Relaxed crystal structures

TaSi2 (P6222), relaxed in r2SCAN:
{"group": "P6_222", "cell": {"a": 4.78, "c": 6.555}, "sites": [["Ta", "3d", 0.5, 0, 0.5], ["Si", "6j", 0.1583, 0.3166, 0.5]]}

Ta4Si5As3 (P4mm), relaxed in r2SCAN:
{"group": "P4mm", "cell": {"a": 4.915, "c": 7.876}, "sites": [["Si", "4d", 0.2501, 0.2501, 0], ["Ta", "1a", 0, 0, 0.2547], ["Ta", "1b", 0.5, 0.5, 0.2564], ["Ta", "2c", 0.5, 0, 0.7455], ["Si", "1a", 0, 0, 0.6075], ["As", "1b", 0.5, 0.5, 0.6115], ["As", "2c", 0.5, 0, 0.3961]]}

Ta2Si3As (Pmma), relaxed in r2SCAN:
{"group": "Pmma", "cell": {"a": 4.902, "b": 5.395, "c": 7.821}, "sites": [["Si", "4g", 0, 0.2579, 0], ["Ta", "2e", 0.25, 0, 0.2452], ["Ta", "2f", 0.25, 0.5, 0.2632], ["Si", "2e", 0.25, 0, 0.5815], ["As", "2f", 0.25, 0.5, 0.6025]]}

Ta2Si3As (Pmma), relaxed in r2SCAN:
{"group": "Pmma", "cell": {"a": 4.871, "b": 4.879, "c": 7.92}, "sites": [["Si", "4g", 0, 0.2504, 0], ["Ta", "2e", 0.25, 0, 0.2543], ["Ta", "2f", 0.25, 0.5, 0.7444], ["Si", "2e", 0.25, 0, 0.5979], ["As", "2f", 0.25, 0.5, 0.3968]]}

Ta2Si3As (Cmcm), relaxed in r2SCAN:
{"group": "Cmcm", "cell": {"a": 3.517, "b": 29.903, "c": 3.538}, "sites": [["Si", "4c", 0, 0.0271, 0.25], ["Ta", "4c", 0, 0.4478, 0.25], ["Si", "4c", 0, 0.8809, 0.25], ["Si", "4c", 0, 0.619, 0.25], ["Ta", "4c", 0, 0.1855, 0.25], ["As", "4c", 0, 0.2792, 0.25]]}

Ta2Si3As (P3112), relaxed in r2SCAN:
{"group": "P3_112", "cell": {"a": 4.83, "c": 13.227}, "sites": [["Ta", "3a", 0.5025, 0.4975, "1/3"], ["As", "3a", 0.1628, 0.8372, "1/3"], ["Si", "3a", 0.8402, 0.1598, "1/3"], ["Ta", "3b", 0.4999, 0.5001, "5/6"], ["Si", "3b", 0.1592, 0.8408, "5/6"], ["Si", "3b", 0.8336, 0.1664, "5/6"]]}

Ta2Si3As (P4/nmm), relaxed in r2SCAN:
{"group": "P4/nmm", "origin": 2, "cell": {"a": 3.444, "c": 15.923}, "sites": [["Si", "2c", 0.25, 0.25, 0.0444], ["Ta", "2c", 0.25, 0.25, 0.8764], ["Si", "4f", 0.75, 0.25, 0.2483], ["Ta", "2c", 0.25, 0.25, 0.3771], ["As", "2c", 0.25, 0.25, 0.5556]]}

Ta2Si3As (P21/m), relaxed in r2SCAN:
{"group": "P2_1/m", "cell": {"a": 6.907, "b": 3.439, "c": 7.923, "beta": 89.95}, "sites": [["Ta", "2e", 0.1245, 0.25, 0.2476], ["Ta", "2e", 0.6258, 0.25, 0.2426], ["Si", "2e", 0.1135, 0.25, 0.9041], ["Si", "2e", 0.3754, 0.25, 0.502], ["Si", "2e", 0.8745, 0.25, 0.4977], ["As", "2e", 0.6337, 0.25, 0.8972]]}
